Relaxed structures from a DFT study of these cases:
- tricarbonyl(trimethylenemethane)ruthenium adsorbed on a full inhibitor layer of methanethiol (bound by MeSH → CH3S* + ½ H2; 6.1 per nm²) on bare Cu(111)
- the reaction [CH3S]* + Ru(tmm)(CO)3 → [CH3S]Ru(tmm)(CO)2* + CO (Ru(tmm)(CO)3 = tricarbonyl(trimethylenemethane)ruthenium) at a full inhibitor layer of methanethiol (bound by MeSH → CH3S* + ½ H2; 6.1 per nm²) on bare Cu(111)
- tricarbonyl(trimethylenemethane)ruthenium adsorbed on a full inhibitor layer of methanethiol (bound by MeSH → CH3S* + ½ H2; 6.1 per nm²), less one molecule per cell, on bare Cu(111)
- the reaction [CH3S]* + Ru(tmm)(CO)3 → [CH3S]Ru(tmm)(CO)2* + CO (Ru(tmm)(CO)3 = tricarbonyl(trimethylenemethane)ruthenium) at a full inhibitor layer of methanethiol (bound by MeSH → CH3S* + ½ H2; 6.1 per nm²), less one molecule per cell, on bare Cu(111)
- the reaction Ru(tmm)(CO)3 → Ru(tmm)(CO)2* + CO* (Ru(tmm)(CO)3 = tricarbonyl(trimethylenemethane)ruthenium) at a full inhibitor layer of methanethiol (bound by MeSH → CH3S* + ½ H2; 6.1 per nm²), less one molecule per cell, on bare Cu(111)

They can include metastable forms and reference structures, such as a clean host or a free molecule. Learned potentials proposed many of the starting structures, and made any amorphous part.

A slab (C16Cu108H33O3RuS9), relaxed in r2SCAN+rVV10 with the first 54 atoms held:
170
Lattice="13.0813 0 0 -6.5407 11.3288 0 0 0 30" pbc="T T F"
Cu 2.907 0 6
Cu 7.267 0 6
Cu 11.628 0 6
Cu 0.727 1.259 6
Cu 5.087 1.259 6
Cu 9.448 1.259 6
Cu -1.454 2.518 6
Cu 2.907 2.518 6
Cu 7.267 2.518 6
Cu 0.727 3.776 6
Cu 5.087 3.776 6
Cu 9.448 3.776 6
Cu -1.454 5.035 6
Cu 2.907 5.035 6
Cu 7.267 5.035 6
Cu -3.634 6.294 6
Cu 0.727 6.294 6
Cu 5.087 6.294 6
Cu -1.454 7.553 6
Cu 2.907 7.553 6
Cu 7.267 7.553 6
Cu -3.634 8.811 6
Cu 0.727 8.811 6
Cu 5.087 8.811 6
Cu -5.814 10.07 6
Cu -1.453 10.07 6
Cu 2.907 10.07 6
Cu 1.454 0 8.056
Cu 5.814 0 8.056
Cu 10.174 0 8.056
Cu -0.727 1.259 8.056
Cu 3.634 1.259 8.056
Cu 7.994 1.259 8.056
Cu 1.454 2.518 8.056
Cu 5.814 2.518 8.056
Cu 10.174 2.518 8.056
Cu -0.727 3.776 8.056
Cu 3.634 3.776 8.056
Cu 7.994 3.776 8.056
Cu -2.907 5.035 8.056
Cu 1.454 5.035 8.056
Cu 5.814 5.035 8.056
Cu -0.727 6.294 8.056
Cu 3.634 6.294 8.056
Cu 7.994 6.294 8.056
Cu -2.907 7.553 8.056
Cu 1.454 7.553 8.056
Cu 5.814 7.553 8.056
Cu -5.087 8.811 8.056
Cu -0.727 8.811 8.056
Cu 3.634 8.811 8.056
Cu -2.907 10.07 8.056
Cu 1.454 10.07 8.056
Cu 5.814 10.07 8.056
Cu 0.005 0.014 10.147
Cu 10.893 1.235 10.061
Cu 2.166 1.254 10.148
Cu 6.54 1.255 10.105
Cu 0.021 2.509 10.106
Cu 4.34 2.493 10.078
Cu 8.705 2.518 10.073
Cu 2.161 3.775 10.135
Cu 6.518 3.757 10.102
Cu 10.874 3.778 10.086
Cu -0.008 4.997 10.137
Cu 4.342 5.026 10.13
Cu 8.714 5.027 10.115
Cu -2.174 6.293 10.081
Cu 2.184 6.285 10.083
Cu 6.533 6.283 10.085
Cu -0.007 7.54 10.113
Cu 4.352 7.537 10.123
Cu 8.712 7.542 10.119
Cu -2.191 8.809 10.115
Cu 2.176 8.795 10.135
Cu 6.533 8.806 10.12
Cu 4.371 10.045 10.092
Cu -4.357 10.061 10.077
Cu -0.005 10.057 10.085
Cu -2.19 11.316 10.136
Cu 2.175 11.294 10.097
Cu 11.603 2.498 12.011
Cu 7.317 0.024 12.111
Cu 11.628 0.046 12.136
Cu 5.148 1.232 12.14
Cu 9.449 1.254 12.056
Cu 5.058 3.732 12.132
Cu -1.456 4.971 12.137
Cu 7.265 4.989 12.098
Cu 0.718 6.258 12.095
Cu 9.459 6.261 12.136
Cu -1.458 7.573 12.149
Cu -3.658 8.786 12.148
Cu -5.8 10.094 12.119
Cu 2.873 0.039 12.169
Cu 2.873 2.546 12.151
Cu 7.277 2.495 12.173
Cu 9.472 3.737 12.18
Cu 2.848 5.008 12.185
Cu 5.069 6.248 12.156
Cu 2.882 7.549 12.175
Cu 7.282 7.587 12.153
Cu 0.735 8.756 12.158
Cu 5.094 8.774 12.179
Cu -1.447 10.074 12.156
Cu 2.929 10.074 12.166
Cu 0.699 1.272 12.298
Cu 0.685 3.752 12.293
S 4.296 2.327 13.909
H 11.192 2.299 13.93
S -2.132 6.291 13.92
S 6.522 6.39 13.877
S 0.029 9.997 13.889
S 2.745 6.28 14.042
S 4.397 10.034 13.962
S -3.811 10.052 13.989
S 8.328 3.137 14.059
S 0.513 2.517 14.355
H 0.512 7.092 14.596
H 9.445 1.034 14.675
C -1.254 2.612 14.771
H 7.095 9.276 14.766
H 6.06 3.62 14.95
H -1.52 3.633 15.04
C 1.198 6.367 15.028
C 8.688 1.68 15.118
H 4.448 4.393 15.121
H 0.735 5.381 15.062
C -5.276 10.031 15.092
H -5.742 11.016 15.094
H 7.762 1.118 15.242
C 5.003 3.459 15.159
H 9.038 5.613 15.244
H -3.864 7.397 15.187
C -3.342 6.446 15.295
H -1.274 8.533 15.294
H 3.044 8.57 15.317
H 2.381 10.228 15.311
H 5.407 7.92 15.374
C 3.289 9.631 15.376
C 5.927 6.973 15.51
C -0.704 9.443 15.476
H 11.62 1.924 15.584
H -1.354 10.234 15.838
H 5.249 6.227 15.921
H 1.484 6.674 16.034
H 9.037 2.05 16.083
H 4.872 2.975 16.126
H -4.906 9.799 16.092
H -2.776 6.421 16.227
H 6.798 7.098 16.152
H 0.114 9.256 16.173
H 3.836 9.852 16.292
C 2.857 1.269 16.574
O 3.733 0.529 16.715
Ru 1.411 2.445 16.773
C 2.409 4.025 16.897
H 12.137 0.733 16.993
O 3.008 4.959 17.223
H -1.341 3.268 17.291
C -0.036 0.883 17.565
C -0.412 3.285 17.844
H -6.091 11.305 17.906
C 0.122 2.063 18.352
H -0.21 4.196 18.396
C 1.429 2.198 18.932
H 1.946 1.306 19.265
H 1.665 3.105 19.475
O 7.309 5.169 19.833
C 7.365 4.506 20.742

A slab (C15Cu108H33O2RuS9), relaxed in r2SCAN+rVV10 with the first 54 atoms held:
168
Lattice="13.0813 0 0 -6.5407 11.3288 0 0 0 30" pbc="T T F"
Cu 2.907 0 6
Cu 7.267 0 6
Cu 11.628 0 6
Cu 0.727 1.259 6
Cu 5.087 1.259 6
Cu 9.448 1.259 6
Cu -1.454 2.518 6
Cu 2.907 2.518 6
Cu 7.267 2.518 6
Cu 0.727 3.776 6
Cu 5.087 3.776 6
Cu 9.448 3.776 6
Cu -1.454 5.035 6
Cu 2.907 5.035 6
Cu 7.267 5.035 6
Cu -3.634 6.294 6
Cu 0.727 6.294 6
Cu 5.087 6.294 6
Cu -1.454 7.553 6
Cu 2.907 7.553 6
Cu 7.267 7.553 6
Cu -3.634 8.811 6
Cu 0.727 8.811 6
Cu 5.087 8.811 6
Cu -5.814 10.07 6
Cu -1.453 10.07 6
Cu 2.907 10.07 6
Cu 1.454 0 8.056
Cu 5.814 0 8.056
Cu 10.174 0 8.056
Cu -0.727 1.259 8.056
Cu 3.634 1.259 8.056
Cu 7.994 1.259 8.056
Cu 1.454 2.518 8.056
Cu 5.814 2.518 8.056
Cu 10.174 2.518 8.056
Cu -0.727 3.776 8.056
Cu 3.634 3.776 8.056
Cu 7.994 3.776 8.056
Cu -2.907 5.035 8.056
Cu 1.454 5.035 8.056
Cu 5.814 5.035 8.056
Cu -0.727 6.294 8.056
Cu 3.634 6.294 8.056
Cu 7.994 6.294 8.056
Cu -2.907 7.553 8.056
Cu 1.454 7.553 8.056
Cu 5.814 7.553 8.056
Cu -5.087 8.811 8.056
Cu -0.727 8.811 8.056
Cu 3.634 8.811 8.056
Cu -2.907 10.07 8.056
Cu 1.454 10.07 8.056
Cu 5.814 10.07 8.056
Cu 0.005 0.014 10.147
Cu 10.893 1.235 10.061
Cu 2.166 1.254 10.148
Cu 6.539 1.255 10.104
Cu 0.021 2.509 10.106
Cu 4.34 2.494 10.078
Cu 8.705 2.517 10.072
Cu 2.161 3.775 10.135
Cu 6.518 3.757 10.103
Cu 10.874 3.778 10.085
Cu -0.007 4.996 10.136
Cu 4.342 5.026 10.13
Cu 8.713 5.026 10.117
Cu -2.175 6.293 10.081
Cu 2.183 6.286 10.083
Cu 6.533 6.283 10.086
Cu -0.007 7.54 10.113
Cu 4.352 7.538 10.124
Cu 8.712 7.542 10.119
Cu -2.191 8.809 10.115
Cu 2.176 8.795 10.135
Cu 6.533 8.806 10.12
Cu 4.371 10.046 10.091
Cu -4.357 10.061 10.078
Cu -0.005 10.057 10.084
Cu -2.19 11.316 10.136
Cu 2.175 11.295 10.096
Cu 11.604 2.498 12.01
Cu 7.316 0.024 12.108
Cu 11.627 0.046 12.137
Cu 5.148 1.231 12.14
Cu 9.448 1.254 12.058
Cu 2.871 2.546 12.15
Cu 5.057 3.733 12.132
Cu -1.456 4.971 12.137
Cu 7.264 4.99 12.101
Cu 0.718 6.258 12.094
Cu 9.46 6.262 12.136
Cu -1.457 7.573 12.149
Cu -3.657 8.787 12.148
Cu -5.8 10.095 12.118
Cu 2.873 0.039 12.17
Cu 7.277 2.494 12.171
Cu 9.474 3.736 12.178
Cu 2.848 5.008 12.185
Cu 5.069 6.249 12.156
Cu 2.881 7.549 12.175
Cu 7.282 7.588 12.153
Cu 0.735 8.756 12.158
Cu 5.093 8.775 12.18
Cu -1.446 10.074 12.157
Cu 2.928 10.075 12.165
Cu 0.699 1.271 12.3
Cu 0.685 3.752 12.293
S 4.298 2.332 13.907
H 11.191 2.31 13.928
S -2.131 6.29 13.92
S 6.52 6.396 13.879
S 0.034 9.999 13.89
S 2.746 6.281 14.043
S 4.392 10.037 13.963
S -3.805 10.051 13.99
S 8.326 3.142 14.055
S 0.513 2.516 14.355
H 0.51 7.089 14.593
H 9.44 1.044 14.687
C -1.254 2.611 14.772
H 7.1 9.273 14.761
H 6.061 3.624 14.951
C 1.198 6.366 15.026
C 8.68 1.692 15.123
H -1.517 3.631 15.052
H 4.447 4.393 15.123
H 0.737 5.379 15.061
C -5.273 10.029 15.089
H -5.741 11.013 15.089
H 7.754 1.13 15.246
C 5.004 3.46 15.162
H 9.039 5.61 15.241
H -3.866 7.395 15.182
C -3.343 6.445 15.293
H -1.268 8.528 15.288
H 3.044 8.573 15.322
H 2.374 10.227 15.309
H 5.424 7.932 15.384
C 3.284 9.635 15.377
C 5.92 6.971 15.513
C -0.698 9.437 15.475
H 11.619 1.916 15.579
H -1.348 10.226 15.842
H 5.219 6.238 15.906
H 1.481 6.676 16.032
H 9.024 2.068 16.087
H 4.875 2.976 16.129
H -4.906 9.798 16.09
H -2.779 6.422 16.225
H 6.785 7.066 16.168
H 0.121 9.245 16.169
H 3.829 9.862 16.293
C 2.861 1.264 16.571
O 3.74 0.527 16.711
Ru 1.412 2.436 16.772
C 2.402 4.022 16.892
H 12.144 0.722 16.99
O 2.993 4.963 17.211
H -1.342 3.253 17.292
C -0.03 0.872 17.563
C -0.412 3.272 17.843
H -6.085 11.294 17.905
C 0.125 2.052 18.351
H -0.211 4.183 18.396
C 1.432 2.188 18.931
H 1.95 1.297 19.263
H 1.666 3.095 19.477

A slab (C15Cu108H30O3RuS8), relaxed in r2SCAN+rVV10 with the first 54 atoms held:
165
Lattice="13.0813 0 0 -6.5407 11.3288 0 0 0 27.5" pbc="T T F"
Cu 2.907 0 6
Cu 7.267 0 6
Cu 11.628 0 6
Cu 0.727 1.259 6
Cu 5.087 1.259 6
Cu 9.448 1.259 6
Cu -1.454 2.518 6
Cu 2.907 2.518 6
Cu 7.267 2.518 6
Cu 0.727 3.776 6
Cu 5.087 3.776 6
Cu 9.448 3.776 6
Cu -1.454 5.035 6
Cu 2.907 5.035 6
Cu 7.267 5.035 6
Cu -3.634 6.294 6
Cu 0.727 6.294 6
Cu 5.087 6.294 6
Cu -1.454 7.553 6
Cu 2.907 7.553 6
Cu 7.267 7.553 6
Cu -3.634 8.811 6
Cu 0.727 8.811 6
Cu 5.087 8.811 6
Cu -5.814 10.07 6
Cu -1.453 10.07 6
Cu 2.907 10.07 6
Cu 1.454 0 8.055
Cu 5.814 0 8.055
Cu 10.174 0 8.055
Cu -0.727 1.259 8.055
Cu 3.634 1.259 8.055
Cu 7.994 1.259 8.055
Cu 1.454 2.518 8.055
Cu 5.814 2.518 8.055
Cu 10.174 2.518 8.055
Cu -0.727 3.776 8.055
Cu 3.634 3.776 8.055
Cu 7.994 3.776 8.055
Cu -2.907 5.035 8.055
Cu 1.454 5.035 8.055
Cu 5.814 5.035 8.055
Cu -0.727 6.294 8.055
Cu 3.634 6.294 8.055
Cu 7.994 6.294 8.055
Cu -2.907 7.553 8.055
Cu 1.454 7.553 8.055
Cu 5.814 7.553 8.055
Cu -5.087 8.811 8.055
Cu -0.727 8.811 8.055
Cu 3.634 8.811 8.055
Cu -2.907 10.07 8.055
Cu 1.454 10.07 8.055
Cu 5.814 10.07 8.055
Cu 13.067 0.004 10.131
Cu 2.17 1.248 10.14
Cu 10.89 1.244 10.111
Cu 6.528 1.255 10.116
Cu -0.001 2.509 10.083
Cu 4.357 2.501 10.094
Cu 8.724 2.501 10.083
Cu 2.16 3.745 10.121
Cu 6.538 3.768 10.128
Cu 10.885 3.784 10.127
Cu -0.019 5.007 10.117
Cu 4.358 5.017 10.078
Cu 8.699 5.025 10.103
Cu -2.179 6.293 10.081
Cu 2.163 6.279 10.064
Cu 6.545 6.283 10.081
Cu -0.024 7.542 10.103
Cu 4.358 7.545 10.077
Cu 8.702 7.559 10.112
Cu -2.192 8.803 10.149
Cu 2.163 8.812 10.112
Cu 6.531 8.799 10.125
Cu -4.36 10.072 10.085
Cu -0.001 10.058 10.095
Cu 4.357 10.06 10.089
Cu -2.188 11.309 10.134
Cu 2.171 11.309 10.12
Cu 7.283 0.045 12.135
Cu 9.451 1.223 12.147
Cu -1.457 2.523 12.087
Cu 7.285 2.534 12.146
Cu 5.088 3.838 12.126
Cu 2.903 5.044 12.09
Cu -3.63 6.301 12.071
Cu 0.77 6.257 12.097
Cu 5.067 6.288 12.091
Cu 2.911 7.494 12.091
Cu 5.065 8.749 12.134
Cu 7.26 10.061 12.11
Cu 2.873 0.008 12.181
Cu 11.616 0.022 12.18
Cu 0.684 1.238 12.185
Cu 5.096 1.221 12.166
Cu 2.912 2.532 12.169
Cu 0.708 3.797 12.199
Cu 9.436 3.833 12.151
Cu -1.483 5.012 12.182
Cu 7.241 5.039 12.19
Cu -1.482 7.549 12.187
Cu 7.226 7.568 12.191
Cu 0.756 8.7 12.158
Cu -3.673 8.774 12.171
Cu -1.415 10.045 12.17
Cu 2.905 10.011 12.168
S 4.395 2.484 13.904
S 8.815 2.551 13.93
S 0.16 10.078 13.88
S -1.257 6.268 14.028
S -3.853 10.031 14.024
S 4.361 10.122 13.954
S 0.621 2.499 14.055
S 7.145 6.305 14.063
H 11.493 1.721 14.748
H 5.023 5.408 14.857
H 2.52 6.945 14.889
H 5.022 7.197 14.863
H 7.147 9.142 14.921
H -5.915 10.93 14.949
H -1.379 3.473 15.022
H 2.582 5.111 15
H 9.255 0.15 15.107
C -0.9 2.496 15.083
H 9.798 5.398 15.065
C 5.61 6.302 15.068
H -3.227 7.177 15.125
C -5.33 10.027 15.117
H 6.931 1.736 15.218
H 6.998 3.521 15.206
C -2.643 6.264 15.231
C 7.582 2.606 15.295
H 3.144 1.053 15.386
C 2.259 6.048 15.442
C 3.297 10.599 15.376
H -1.494 10.974 15.394
C 3.678 1.994 15.518
C -0.755 10.181 15.466
H -1.25 9.226 15.635
H 2.636 9.764 15.602
H 2.987 2.771 15.838
H -0.591 2.296 16.11
H 5.921 6.299 16.114
H -4.96 10.004 16.143
H 4.494 1.895 16.233
H 8.138 2.595 16.233
H -2.193 6.215 16.224
H 3.953 10.801 16.22
C 1.082 6.059 16.252
H -0.033 10.389 16.256
H 1.049 8.214 16.364
H 1.186 3.937 16.658
C 0.819 7.303 16.902
C 0.894 4.898 17.063
H 0.006 7.362 17.617
C 3.84 7.677 17.638
O 4.573 8.558 17.623
Ru 2.621 6.207 17.659
H 0.085 4.89 17.785
C 3.968 4.861 17.806
O 4.787 4.062 17.881
C 2.191 6.302 19.52
O 1.893 6.36 20.623

A slab (C15Cu108H30O3RuS8), relaxed in r2SCAN+rVV10 with the first 54 atoms held:
165
Lattice="13.0813 0 0 -6.5407 11.3288 0 0 0 27.5" pbc="T T F"
Cu 2.907 0 6
Cu 7.267 0 6
Cu 11.628 0 6
Cu 0.727 1.259 6
Cu 5.087 1.259 6
Cu 9.448 1.259 6
Cu -1.454 2.518 6
Cu 2.907 2.518 6
Cu 7.267 2.518 6
Cu 0.727 3.776 6
Cu 5.087 3.776 6
Cu 9.448 3.776 6
Cu -1.454 5.035 6
Cu 2.907 5.035 6
Cu 7.267 5.035 6
Cu -3.634 6.294 6
Cu 0.727 6.294 6
Cu 5.087 6.294 6
Cu -1.454 7.553 6
Cu 2.907 7.553 6
Cu 7.267 7.553 6
Cu -3.634 8.811 6
Cu 0.727 8.811 6
Cu 5.087 8.811 6
Cu -5.814 10.07 6
Cu -1.453 10.07 6
Cu 2.907 10.07 6
Cu 1.454 0 8.055
Cu 5.814 0 8.055
Cu 10.174 0 8.055
Cu -0.727 1.259 8.055
Cu 3.634 1.259 8.055
Cu 7.994 1.259 8.055
Cu 1.454 2.518 8.055
Cu 5.814 2.518 8.055
Cu 10.174 2.518 8.055
Cu -0.727 3.776 8.055
Cu 3.634 3.776 8.055
Cu 7.994 3.776 8.055
Cu -2.907 5.035 8.055
Cu 1.454 5.035 8.055
Cu 5.814 5.035 8.055
Cu -0.727 6.294 8.055
Cu 3.634 6.294 8.055
Cu 7.994 6.294 8.055
Cu -2.907 7.553 8.055
Cu 1.454 7.553 8.055
Cu 5.814 7.553 8.055
Cu -5.087 8.811 8.055
Cu -0.727 8.811 8.055
Cu 3.634 8.811 8.055
Cu -2.907 10.07 8.055
Cu 1.454 10.07 8.055
Cu 5.814 10.07 8.055
Cu 6.55 1.236 10.103
Cu 10.89 1.25 10.14
Cu 2.178 1.262 10.124
Cu -0.017 2.497 10.086
Cu 4.348 2.52 10.082
Cu 8.729 2.499 10.086
Cu 2.163 3.755 10.099
Cu 6.525 3.766 10.135
Cu 10.886 3.774 10.145
Cu -0.023 5.015 10.109
Cu 4.363 5.011 10.105
Cu 8.699 5.011 10.107
Cu -2.178 6.28 10.081
Cu 2.165 6.284 10.068
Cu 6.542 6.284 10.084
Cu 4.36 7.542 10.087
Cu 8.701 7.548 10.103
Cu -0.012 7.553 10.118
Cu -2.195 8.785 10.129
Cu 2.163 8.816 10.118
Cu 6.544 8.809 10.117
Cu -4.362 10.067 10.084
Cu 0.002 10.054 10.088
Cu 4.351 10.059 10.086
Cu -2.198 11.317 10.094
Cu 2.17 11.318 10.146
Cu 6.532 11.325 10.131
Cu 5.084 1.254 12.07
Cu 7.269 2.49 12.113
Cu 0.714 3.766 12.133
Cu 2.885 5.055 12.097
Cu 0.764 6.267 12.103
Cu 5.071 6.269 12.114
Cu 9.444 6.278 12.061
Cu 2.905 7.511 12.093
Cu 5.104 8.743 12.104
Cu -5.787 10.061 12.147
Cu -1.465 10.068 12.09
Cu 2.933 0.043 12.156
Cu 7.198 0.009 12.209
Cu 9.404 1.231 12.201
Cu 0.779 1.263 12.158
Cu -1.467 2.547 12.16
Cu 2.908 2.536 12.177
Cu 5.109 3.743 12.209
Cu 9.396 3.812 12.172
Cu -1.475 5.031 12.193
Cu 7.221 5.004 12.179
Cu 7.245 7.547 12.181
Cu -1.484 7.566 12.178
Cu -3.646 8.75 12.159
Cu 0.708 8.758 12.198
Cu 2.892 10.041 12.163
Cu 5.098 11.315 12.166
S -4.263 10.054 13.928
S 4.33 10.081 13.915
S -0.224 2.07 13.99
S 9.213 2.573 14.033
S -1.229 6.319 14.031
S 7.056 6.286 14.039
S 3.875 3.304 14.064
S 0.669 10.038 14.063
H 5.073 1.244 14.583
H -1.716 10.255 14.647
H 6.93 3.214 14.674
H 4.863 5.615 14.888
H 5.089 7.39 14.946
H 9.845 5.398 15.049
H -3.283 7.182 15.013
H 7.327 1.521 15.109
C 4.331 1.857 15.097
C 7.697 2.545 15.068
H 1.48 3.435 15.068
H -0.123 4.234 15.066
C 5.564 6.422 15.1
C -0.819 9.858 15.12
C 0.407 3.29 15.203
H 2.164 6.096 15.214
C -2.655 6.309 15.19
H 2.662 7.869 15.185
H 6.996 9.086 15.191
H -6.133 10.877 15.22
H 3.436 1.262 15.277
H -0.956 8.796 15.322
C -5.496 9.995 15.289
H 10.948 0.663 15.388
C 3.937 11.011 15.448
H 2.854 11.108 15.511
C 2.185 7.055 15.722
H 4.74 2.23 16.037
H 7.991 2.877 16.064
H 5.915 6.339 16.128
H -0.624 10.394 16.05
H 0.201 2.877 16.191
H -2.241 6.341 16.199
H -4.939 9.991 16.226
H 4.331 10.438 16.285
C 1.155 7.364 16.662
H 1.816 9.413 16.902
H 0.615 5.287 16.967
C 0.678 6.26 17.435
C 1.355 8.572 17.405
O 4.084 4.158 17.679
C 3.603 5.193 17.776
C 4.373 7.954 17.823
O 5.316 8.605 17.781
Ru 2.775 6.913 17.892
H -0.017 6.45 18.244
H 0.666 8.81 18.206
C 2.567 6.959 19.794
O 2.404 6.998 20.926

A slab (C8Cu108H24S8), relaxed in r2SCAN+rVV10 with the first 54 atoms held:
148
Lattice="13.0813 0 0 -6.5407 11.3288 0 0 0 25" pbc="T T F"
Cu 2.907 0 6
Cu 7.267 0 6
Cu 11.628 0 6
Cu 0.727 1.259 6
Cu 5.087 1.259 6
Cu 9.448 1.259 6
Cu -1.454 2.518 6
Cu 2.907 2.518 6
Cu 7.267 2.518 6
Cu 0.727 3.776 6
Cu 5.087 3.776 6
Cu 9.448 3.776 6
Cu -1.454 5.035 6
Cu 2.907 5.035 6
Cu 7.267 5.035 6
Cu -3.634 6.294 6
Cu 0.727 6.294 6
Cu 5.087 6.294 6
Cu -1.454 7.553 6
Cu 2.907 7.553 6
Cu 7.267 7.553 6
Cu -3.634 8.811 6
Cu 0.727 8.811 6
Cu 5.087 8.811 6
Cu -5.814 10.07 6
Cu -1.453 10.07 6
Cu 2.907 10.07 6
Cu 1.454 0 8.056
Cu 5.814 0 8.056
Cu 10.174 0 8.056
Cu -0.727 1.259 8.056
Cu 3.634 1.259 8.056
Cu 7.994 1.259 8.056
Cu 1.454 2.518 8.056
Cu 5.814 2.518 8.056
Cu 10.174 2.518 8.056
Cu -0.727 3.776 8.056
Cu 3.634 3.776 8.056
Cu 7.994 3.776 8.056
Cu -2.907 5.035 8.056
Cu 1.454 5.035 8.056
Cu 5.814 5.035 8.056
Cu -0.727 6.294 8.056
Cu 3.634 6.294 8.056
Cu 7.994 6.294 8.056
Cu -2.907 7.553 8.056
Cu 1.454 7.553 8.056
Cu 5.814 7.553 8.056
Cu -5.087 8.811 8.056
Cu -0.727 8.811 8.056
Cu 3.634 8.811 8.056
Cu -2.907 10.07 8.056
Cu 1.454 10.07 8.056
Cu 5.814 10.07 8.056
Cu 13.078 0.001 10.127
Cu 6.549 1.231 10.104
Cu 2.18 1.263 10.123
Cu 10.89 1.255 10.135
Cu -0.016 2.498 10.087
Cu 4.347 2.524 10.084
Cu 8.729 2.498 10.086
Cu 2.161 3.756 10.104
Cu 6.524 3.763 10.125
Cu 10.883 3.777 10.14
Cu -0.025 5.012 10.113
Cu 4.367 5.017 10.113
Cu 8.7 5.009 10.113
Cu -2.178 6.28 10.081
Cu 2.167 6.285 10.064
Cu 6.544 6.285 10.085
Cu 4.364 7.535 10.092
Cu 8.701 7.549 10.105
Cu -0.013 7.554 10.119
Cu -2.193 8.785 10.126
Cu 2.165 8.816 10.115
Cu 6.544 8.816 10.107
Cu -4.359 10.069 10.082
Cu 0.005 10.054 10.09
Cu 4.353 10.059 10.085
Cu -2.196 11.319 10.095
Cu 2.17 11.32 10.149
Cu 11.653 0.013 12.146
Cu 5.086 1.25 12.075
Cu 7.268 2.483 12.103
Cu 2.885 5.057 12.092
Cu 0.76 6.265 12.094
Cu 9.432 6.277 12.068
Cu 2.905 7.509 12.087
Cu 5.109 8.748 12.099
Cu -5.778 10.074 12.145
Cu -1.463 10.066 12.087
Cu 2.933 0.041 12.156
Cu 7.201 0 12.22
Cu 9.407 1.234 12.204
Cu 0.784 1.269 12.162
Cu 2.914 2.535 12.179
Cu -1.469 2.557 12.153
Cu 5.117 3.737 12.21
Cu 0.712 3.768 12.152
Cu 9.392 3.805 12.184
Cu -1.482 5.036 12.193
Cu 7.236 4.996 12.166
Cu 5.086 6.261 12.152
Cu -1.485 7.566 12.183
Cu 7.258 7.565 12.167
Cu -3.648 8.754 12.155
Cu 0.71 8.751 12.197
Cu 2.897 10.042 12.157
S -4.219 10.057 13.941
S 4.373 10.105 13.872
S -0.182 2.168 13.984
S 6.673 6.335 13.992
S 9.262 2.556 14.05
S 3.912 3.245 14.069
S -1.41 6.316 14.055
S 0.721 10.008 14.069
H 5.136 1.192 14.581
H 6.96 3.173 14.655
H -1.652 10.165 14.721
H 9.569 5.421 14.891
H -3.52 7.208 14.885
H 4.694 7.434 14.898
H 1.527 3.541 15.042
H 7.375 1.492 15.112
C 4.393 1.803 15.097
C 7.732 2.52 15.065
H -0.087 4.315 15.104
H 4.614 5.654 15.091
C -2.926 6.318 15.092
H 6.964 9.154 15.145
C 0.461 3.379 15.204
C 5.253 6.534 15.153
C -0.732 9.791 15.168
H -6.094 10.946 15.185
H 3.505 1.2 15.288
C -5.494 10.039 15.265
H 10.95 0.595 15.45
H -0.838 8.726 15.368
C 3.998 10.915 15.473
H 2.915 10.938 15.59
H 4.81 2.178 16.032
H 8.008 2.868 16.061
H -2.599 6.321 16.132
H -0.523 10.333 16.091
H 0.289 2.943 16.188
H 5.678 6.621 16.153
H -4.963 10.01 16.216
H 4.459 10.319 16.259
